Relaxed structures from a DFT study of Co(NO) adsorbed on Co/Si-terminated CoSi2(110)

They can include metastable forms and reference structures, such as a clean host or a free molecule. Learned potentials proposed many of the starting structures, and made any amorphous part.

A slab (Co31NOSi60), relaxed in rev-vdW-DF2 with the first 54 atoms held:
93
Lattice="11.3475 0 0 -3.7825 10.6985 0 0 0 25" pbc="T T F"
Co 0 0 6
Si 6.935 0.446 6
Si 9.456 1.337 6
Co 5.043 1.783 6
Si 0.63 2.229 6
Si 3.152 3.12 6
Co -1.261 3.566 6
Si 5.674 4.012 6
Si 8.195 4.904 6
Co 3.783 5.349 6
Si -0.63 5.795 6
Si 1.891 6.687 6
Co -2.522 7.132 6
Si 4.413 7.578 6
Si 6.935 8.47 6
Co 2.522 8.915 6
Si -1.891 9.361 6
Si 0.63 10.253 6
Si 1.261 0.446 7.891
Co 8.195 0.892 7.891
Si 3.783 1.337 7.891
Si 6.304 2.229 7.891
Co 1.891 2.675 7.891
Si 8.826 3.12 7.891
Si 0 4.012 7.891
Co 6.935 4.458 7.891
Si 2.522 4.904 7.891
Si 5.043 5.795 7.891
Co 0.63 6.241 7.891
Si 7.565 6.687 7.891
Si -1.261 7.578 7.891
Co 5.674 8.024 7.891
Si 1.261 8.47 7.891
Si 3.782 9.361 7.891
Co -0.63 9.807 7.891
Si 6.304 10.253 7.891
Co 0 0 9.783
Si 6.935 0.446 9.783
Si 9.456 1.337 9.783
Co 5.043 1.783 9.783
Si 0.63 2.229 9.783
Si 3.152 3.12 9.783
Co -1.261 3.566 9.783
Si 5.674 4.012 9.783
Si 8.195 4.904 9.783
Co 3.783 5.349 9.783
Si -0.63 5.795 9.783
Si 1.891 6.687 9.783
Co -2.522 7.132 9.783
Si 4.413 7.578 9.783
Si 6.935 8.47 9.783
Co 2.522 8.915 9.783
Si -1.891 9.361 9.783
Si 0.63 10.253 9.783
Si 6.279 2.226 11.616
Co 1.897 2.679 11.626
Si 8.87 3.122 11.639
Co 0.602 6.244 11.609
Co 5.666 8.029 11.605
Co -0.605 9.816 11.598
Si 1.273 0.439 11.693
Co 8.195 0.911 11.686
Si 3.772 1.344 11.675
Si 0.008 4.023 11.684
Si 2.503 4.915 11.69
Si 5.033 5.805 11.72
Si 7.565 6.712 11.724
Si -1.247 7.603 11.666
Si 1.279 8.464 11.706
Si 3.779 9.354 11.703
Si 6.319 10.256 11.709
Co 6.965 4.455 11.789
Co 5.044 1.769 13.466
Co -1.264 3.59 13.496
Co -2.498 7.423 13.516
Si 6.884 0.341 13.573
Si 9.576 1.329 13.573
Si 0.656 2.216 13.55
Co 7.552 2.59 13.576
Si 3.109 3.134 13.584
Si 5.46 4.052 13.639
Si 8.346 5.136 13.637
Co 3.659 5.467 13.562
Si -0.646 5.89 13.609
Si 1.668 6.652 13.619
Si 4.522 7.607 13.595
Si 6.801 8.452 13.578
Co 2.554 8.804 13.584
Si 0.667 10.226 13.56
Co -3.699 10.608 13.584
Si -1.636 9.542 13.663
N 6.769 3.779 14.828
O 7.543 5 15.123

A slab (Co31NOSi60), relaxed in rev-vdW-DF2 with the first 54 atoms held:
93
Lattice="11.3475 0 0 -3.7825 10.6985 0 0 0 25" pbc="T T F"
Co 0 0 6
Si 6.935 0.446 6
Si 9.456 1.337 6
Co 5.043 1.783 6
Si 0.63 2.229 6
Si 3.152 3.12 6
Co -1.261 3.566 6
Si 5.674 4.012 6
Si 8.195 4.904 6
Co 3.783 5.349 6
Si -0.63 5.795 6
Si 1.891 6.687 6
Co -2.522 7.132 6
Si 4.413 7.578 6
Si 6.935 8.47 6
Co 2.522 8.915 6
Si -1.891 9.361 6
Si 0.63 10.253 6
Si 1.261 0.446 7.891
Co 8.195 0.892 7.891
Si 3.783 1.337 7.891
Si 6.304 2.229 7.891
Co 1.891 2.675 7.891
Si 8.826 3.12 7.891
Si 0 4.012 7.891
Co 6.935 4.458 7.891
Si 2.522 4.904 7.891
Si 5.043 5.795 7.891
Co 0.63 6.241 7.891
Si 7.565 6.687 7.891
Si -1.261 7.578 7.891
Co 5.674 8.024 7.891
Si 1.261 8.47 7.891
Si 3.782 9.361 7.891
Co -0.63 9.807 7.891
Si 6.304 10.253 7.891
Co 0 0 9.783
Si 6.935 0.446 9.783
Si 9.456 1.337 9.783
Co 5.043 1.783 9.783
Si 0.63 2.229 9.783
Si 3.152 3.12 9.783
Co -1.261 3.566 9.783
Si 5.674 4.012 9.783
Si 8.195 4.904 9.783
Co 3.783 5.349 9.783
Si -0.63 5.795 9.783
Si 1.891 6.687 9.783
Co -2.522 7.132 9.783
Si 4.413 7.578 9.783
Si 6.935 8.47 9.783
Co 2.522 8.915 9.783
Si -1.891 9.361 9.783
Si 0.63 10.253 9.783
Si 6.255 2.224 11.63
Co 1.874 2.68 11.621
Si 8.869 3.152 11.635
Co 0.605 6.206 11.623
Co -0.606 9.828 11.604
Si 1.257 0.443 11.691
Co 8.178 0.907 11.679
Si 3.782 1.359 11.708
Si 2.524 4.907 11.706
Si 5.021 5.785 11.695
Si 7.579 6.74 11.66
Si -1.251 7.599 11.678
Co 5.66 8.02 11.668
Si 1.263 8.445 11.695
Si 3.758 9.36 11.697
Si 6.314 10.251 11.673
Si -0.047 3.986 11.761
Co 6.984 4.464 11.798
Si 5.579 4.028 13.536
Si 4.382 7.556 13.516
Si 6.952 8.492 13.502
Si 6.88 0.345 13.625
Si 9.529 1.18 13.562
Co 5.064 1.813 13.555
Si 0.671 2.244 13.577
Co 7.648 2.5 13.581
Si 3.073 3.085 13.573
Co 3.744 5.349 13.599
Si -0.613 5.837 13.571
Si 1.79 6.648 13.578
Co -2.485 7.255 13.557
Co 2.505 8.868 13.57
Si -1.775 9.45 13.563
Si 0.597 10.252 13.556
Co -3.742 10.678 13.578
Co 10.016 3.52 13.655
Si 8.146 5.185 13.652
N 8.408 3.767 14.773
O 9.358 3.621 15.639

A slab (Co31NOSi60), relaxed in rev-vdW-DF2 with the first 54 atoms held:
93
Lattice="11.3475 0 0 -3.7825 10.6985 0 0 0 25" pbc="T T F"
Co 0 0 6
Si 6.935 0.446 6
Si 9.456 1.337 6
Co 5.043 1.783 6
Si 0.63 2.229 6
Si 3.152 3.12 6
Co -1.261 3.566 6
Si 5.674 4.012 6
Si 8.195 4.904 6
Co 3.783 5.349 6
Si -0.63 5.795 6
Si 1.891 6.687 6
Co -2.522 7.132 6
Si 4.413 7.578 6
Si 6.935 8.47 6
Co 2.522 8.915 6
Si -1.891 9.361 6
Si 0.63 10.253 6
Si 1.261 0.446 7.891
Co 8.195 0.892 7.891
Si 3.783 1.337 7.891
Si 6.304 2.229 7.891
Co 1.891 2.675 7.891
Si 8.826 3.12 7.891
Si 0 4.012 7.891
Co 6.935 4.458 7.891
Si 2.522 4.904 7.891
Si 5.043 5.795 7.891
Co 0.63 6.241 7.891
Si 7.565 6.687 7.891
Si -1.261 7.578 7.891
Co 5.674 8.024 7.891
Si 1.261 8.47 7.891
Si 3.782 9.361 7.891
Co -0.63 9.807 7.891
Si 6.304 10.253 7.891
Co 0 0 9.783
Si 6.935 0.446 9.783
Si 9.456 1.337 9.783
Co 5.043 1.783 9.783
Si 0.63 2.229 9.783
Si 3.152 3.12 9.783
Co -1.261 3.566 9.783
Si 5.674 4.012 9.783
Si 8.195 4.904 9.783
Co 3.783 5.349 9.783
Si -0.63 5.795 9.783
Si 1.891 6.687 9.783
Co -2.522 7.132 9.783
Si 4.413 7.578 9.783
Si 6.935 8.47 9.783
Co 2.522 8.915 9.783
Si -1.891 9.361 9.783
Si 0.63 10.253 9.783
Co 1.905 2.68 11.603
Si 4.983 5.778 11.616
Co 0.63 6.241 11.615
Si 7.626 6.704 11.616
Co -0.645 9.802 11.603
Si 1.258 0.457 11.7
Co 8.195 0.892 11.66
Si 3.785 1.326 11.7
Si 6.291 2.221 11.698
Si 8.841 3.121 11.698
Si 0.004 4.005 11.696
Si 2.512 4.904 11.691
Si -1.251 7.578 11.691
Si 1.256 8.477 11.696
Si 3.767 9.36 11.698
Si 6.317 10.26 11.698
Co 6.909 4.523 11.792
Co 5.7 7.958 11.792
Si 6.929 0.444 13.53
Si 9.462 1.339 13.53
Si 5.535 3.897 13.505
Si 8.374 4.898 13.506
Co 3.793 5.357 13.525
Co 8.816 7.125 13.525
Si 4.235 7.584 13.506
Si 7.073 8.585 13.505
Co 0.016 0.061 13.582
Co 5.027 1.722 13.582
Si 0.747 2.271 13.567
Si 3.093 3.088 13.572
Co -1.206 3.533 13.583
Si -0.554 5.808 13.569
Si 1.815 6.674 13.569
Co 2.467 8.948 13.583
Si -1.833 9.393 13.572
Si 0.514 10.21 13.567
Co 6.304 6.242 13.919
N 6.303 6.24 15.561
O 6.303 6.24 16.72

A slab (Co31NOSi60), relaxed in rev-vdW-DF2 with the first 54 atoms held:
93
Lattice="11.3475 0 0 -3.7825 10.6985 0 0 0 25" pbc="T T F"
Co 0 0 6
Si 6.935 0.446 6
Si 9.456 1.337 6
Co 5.043 1.783 6
Si 0.63 2.229 6
Si 3.152 3.12 6
Co -1.261 3.566 6
Si 5.674 4.012 6
Si 8.195 4.904 6
Co 3.783 5.349 6
Si -0.63 5.795 6
Si 1.891 6.687 6
Co -2.522 7.132 6
Si 4.413 7.578 6
Si 6.935 8.47 6
Co 2.522 8.915 6
Si -1.891 9.361 6
Si 0.63 10.253 6
Si 1.261 0.446 7.891
Co 8.195 0.892 7.891
Si 3.783 1.337 7.891
Si 6.304 2.229 7.891
Co 1.891 2.675 7.891
Si 8.826 3.12 7.891
Si 0 4.012 7.891
Co 6.935 4.458 7.891
Si 2.522 4.904 7.891
Si 5.043 5.795 7.891
Co 0.63 6.241 7.891
Si 7.565 6.687 7.891
Si -1.261 7.578 7.891
Co 5.674 8.024 7.891
Si 1.261 8.47 7.891
Si 3.782 9.361 7.891
Co -0.63 9.807 7.891
Si 6.304 10.253 7.891
Co 0 0 9.783
Si 6.935 0.446 9.783
Si 9.456 1.337 9.783
Co 5.043 1.783 9.783
Si 0.63 2.229 9.783
Si 3.152 3.12 9.783
Co -1.261 3.566 9.783
Si 5.674 4.012 9.783
Si 8.195 4.904 9.783
Co 3.783 5.349 9.783
Si -0.63 5.795 9.783
Si 1.891 6.687 9.783
Co -2.522 7.132 9.783
Si 4.413 7.578 9.783
Si 6.935 8.47 9.783
Co 2.522 8.915 9.783
Si -1.891 9.361 9.783
Si 0.63 10.253 9.783
Si 1.296 0.47 11.643
Co 1.919 2.694 11.605
Si 5.003 5.803 11.627
Co 0.617 6.251 11.64
Si 7.607 6.694 11.635
Co -0.654 9.765 11.63
Co 8.182 0.899 11.665
Si 3.793 1.311 11.697
Si 6.28 2.229 11.698
Si 8.835 3.124 11.67
Si 0 4.015 11.689
Co 6.912 4.469 11.657
Si 2.525 4.927 11.707
Si -1.304 7.556 11.742
Si 1.271 8.481 11.703
Si 3.771 9.361 11.699
Si 6.318 10.314 11.672
Co 5.73 8.047 11.813
Co 0.093 0.178 13.497
Si 6.922 0.43 13.523
Si 9.504 1.379 13.489
Si 3.131 3.127 13.541
Si 8.229 4.731 13.543
Si 1.847 6.665 13.547
Co 5.033 1.738 13.573
Si 0.731 2.377 13.581
Co -1.229 3.591 13.58
Si 5.643 3.92 13.636
Co 3.818 5.37 13.553
Si -0.652 5.859 13.559
Co 6.389 6.099 13.586
Si 4.33 7.577 13.558
Si 6.955 8.785 13.645
Co 2.5 8.92 13.594
Si -1.873 9.382 13.596
Si 0.542 10.215 13.575
Co 8.669 7.115 13.67
N 7.27 7.115 14.905
O 6.583 8.337 15.264

A slab (Co31NOSi60), relaxed in rev-vdW-DF2 with the first 54 atoms held:
93
Lattice="11.3475 0 0 -3.7825 10.6985 0 0 0 25" pbc="T T F"
Co 0 0 6
Si 6.935 0.446 6
Si 9.456 1.337 6
Co 5.043 1.783 6
Si 0.63 2.229 6
Si 3.152 3.12 6
Co -1.261 3.566 6
Si 5.674 4.012 6
Si 8.195 4.904 6
Co 3.783 5.349 6
Si -0.63 5.795 6
Si 1.891 6.687 6
Co -2.522 7.132 6
Si 4.413 7.578 6
Si 6.935 8.47 6
Co 2.522 8.915 6
Si -1.891 9.361 6
Si 0.63 10.253 6
Si 1.261 0.446 7.891
Co 8.195 0.892 7.891
Si 3.783 1.337 7.891
Si 6.304 2.229 7.891
Co 1.891 2.675 7.891
Si 8.826 3.12 7.891
Si 0 4.012 7.891
Co 6.935 4.458 7.891
Si 2.522 4.904 7.891
Si 5.043 5.795 7.891
Co 0.63 6.241 7.891
Si 7.565 6.687 7.891
Si -1.261 7.578 7.891
Co 5.674 8.024 7.891
Si 1.261 8.47 7.891
Si 3.782 9.361 7.891
Co -0.63 9.807 7.891
Si 6.304 10.253 7.891
Co 0 0 9.783
Si 6.935 0.446 9.783
Si 9.456 1.337 9.783
Co 5.043 1.783 9.783
Si 0.63 2.229 9.783
Si 3.152 3.12 9.783
Co -1.261 3.566 9.783
Si 5.674 4.012 9.783
Si 8.195 4.904 9.783
Co 3.783 5.349 9.783
Si -0.63 5.795 9.783
Si 1.891 6.687 9.783
Co -2.522 7.132 9.783
Si 4.413 7.578 9.783
Si 6.935 8.47 9.783
Co 2.522 8.915 9.783
Si -1.891 9.361 9.783
Si 0.63 10.253 9.783
Co 1.887 2.64 11.62
Si 8.815 3.176 11.649
Co 6.913 4.529 11.584
Co 0.649 6.178 11.612
Co -0.602 9.774 11.617
Si 1.282 0.411 11.685
Si 3.797 1.319 11.709
Si 6.268 2.285 11.655
Si -0.015 3.964 11.715
Si 2.552 4.863 11.707
Si 5.013 5.798 11.697
Si 7.589 6.714 11.698
Si -1.244 7.537 11.705
Co 5.665 8.036 11.684
Si 1.265 8.415 11.683
Si 3.769 9.37 11.702
Si 6.305 10.263 11.698
Co 8.159 0.978 11.798
Si -0.549 5.766 13.549
Si 4.354 7.513 13.513
Si 7.012 8.452 13.511
Si 6.792 0.282 13.552
Si 9.656 1.277 13.561
Co 5.071 1.843 13.556
Si 0.678 2.234 13.585
Si 3.062 3.05 13.566
Co 10.015 3.559 13.556
Si 5.789 4.029 13.569
Si 8.124 4.852 13.562
Co 3.816 5.257 13.59
Si 1.866 6.572 13.568
Co -2.482 7.065 13.584
Co 2.48 8.816 13.551
Si -1.8 9.31 13.56
Si 0.585 10.232 13.58
Co -3.698 10.64 13.552
Co 7.712 2.242 14.242
N 7.716 2.217 15.877
O 7.742 2.131 17.034
